Relaxed surfaces of Ni2O3 (R-3c)

Miller indices refer to the conventional cell with roughly a = 5.0 Å, c = 13.4 Å. A slab's termination, or an adsorbate's site, needn't be the most stable one. Unless it was free, the lattice is the bulk crystal's, which may come from another functional.

A (01-12) slab with H2O added as an adsorbate (H2Ni24O37, net moment 24 μB), relaxed in r2SCAN with the first 32 atoms held:
63
Lattice="4.8423 5.2006 0 -4.8423 5.2006 0 0 0 23.2062" pbc="T T F"
O 0.742 3.362 5.816
O -3.163 5.963 5.816
O 1.679 5.963 5.816
O 0.742 8.563 5.816
Ni 0.06 1.612 6.173
Ni -2.482 4.212 6.173
Ni 2.361 4.212 6.173
Ni 0.06 6.813 6.173
O -1.484 2.679 6.732
O -0.938 5.279 6.732
O 3.905 5.279 6.732
O -1.484 7.879 6.732
Ni 0.01 3.795 7.492
Ni -2.431 6.395 7.492
Ni 2.412 6.395 7.492
Ni 0.01 8.996 7.492
O 0.754 2.086 7.969
O -3.175 4.687 7.969
O 1.667 4.687 7.969
O 0.754 7.287 7.969
O -0.747 3.793 9.257
O -1.674 6.393 9.257
O 3.168 6.393 9.257
O -0.747 8.993 9.257
Ni -0.002 2.029 9.683
Ni -2.419 4.629 9.683
Ni 2.423 4.629 9.683
Ni -0.002 7.229 9.683
O 1.479 3.119 10.353
O -3.9 5.72 10.353
O 0.942 5.72 10.353
O 1.479 8.32 10.353
Ni 0.006 4.206 11.024
Ni -2.42 6.811 11.026
Ni 2.425 6.811 11.025
Ni -0.002 9.41 11.024
O -1.672 5.035 11.434
O 3.166 5.041 11.448
O -0.744 7.649 11.447
O -0.741 2.451 11.451
O -3.194 6.749 12.735
O 1.663 6.744 12.733
O 0.751 9.343 12.745
O 0.735 4.165 12.758
Ni 0.013 2.45 13.215
Ni -2.42 5.021 13.202
Ni 2.408 5.034 13.215
Ni 0.014 7.646 13.21
O -1.485 3.516 13.947
O -0.941 6.181 13.933
O 3.911 6.158 13.959
O -1.487 8.752 13.965
Ni -2.468 7.222 14.502
Ni 2.375 7.204 14.518
Ni 0.076 9.822 14.549
Ni 0.042 4.625 14.603
O 0.762 2.836 14.879
O -3.121 5.481 14.94
O 1.713 5.483 14.899
O 0.758 8.049 14.898
H -1.818 5.045 16.059
O -0.909 4.858 16.414
H -0.603 5.678 16.816

A (01-12) slab with NH3 added as an adsorbate (H3NNi24O36, net moment 24 μB), relaxed in r2SCAN with the first 32 atoms held:
64
Lattice="4.8423 5.2006 0 -4.8423 5.2006 0 0 0 23.2062" pbc="T T F"
O 0.742 3.362 5.816
O -3.163 5.963 5.816
O 1.679 5.963 5.816
O 0.742 8.563 5.816
Ni 0.06 1.612 6.173
Ni -2.482 4.212 6.173
Ni 2.361 4.212 6.173
Ni 0.06 6.813 6.173
O -1.484 2.679 6.732
O -0.938 5.279 6.732
O 3.905 5.279 6.732
O -1.484 7.879 6.732
Ni 0.01 3.795 7.492
Ni -2.431 6.395 7.492
Ni 2.412 6.395 7.492
Ni 0.01 8.996 7.492
O 0.754 2.086 7.969
O -3.175 4.687 7.969
O 1.667 4.687 7.969
O 0.754 7.287 7.969
O -0.747 3.793 9.257
O -1.674 6.393 9.257
O 3.168 6.393 9.257
O -0.747 8.993 9.257
Ni -0.002 2.029 9.683
Ni -2.419 4.629 9.683
Ni 2.423 4.629 9.683
Ni -0.002 7.229 9.683
O 1.479 3.119 10.353
O -3.9 5.72 10.353
O 0.942 5.72 10.353
O 1.479 8.32 10.353
Ni 0.001 4.214 11.041
Ni -2.421 6.807 11.022
Ni 2.425 6.807 11.021
Ni -0.002 9.408 11.025
O -0.743 2.438 11.448
O -1.683 5.042 11.435
O 3.165 5.038 11.45
O -0.747 7.64 11.44
O -3.185 6.743 12.736
O 1.673 6.741 12.737
O 0.754 9.333 12.745
O 0.731 4.176 12.81
Ni 0.008 2.423 13.217
Ni -2.426 5.023 13.205
Ni 2.425 5.036 13.218
Ni 0.014 7.633 13.21
O -1.484 3.526 13.95
O -0.931 6.155 13.926
O 3.913 6.131 13.963
O -1.478 8.749 13.968
Ni -2.476 7.215 14.512
Ni 2.366 7.205 14.522
Ni 0.072 9.804 14.539
Ni 0.059 4.601 14.555
O 0.752 2.841 14.915
O -3.148 5.467 14.936
O 1.705 5.462 14.9
O 0.748 8.057 14.921
H -1.68 4.986 16.176
N -0.67 4.889 16.336
H -0.279 5.747 16.71
H -0.457 4.107 16.944
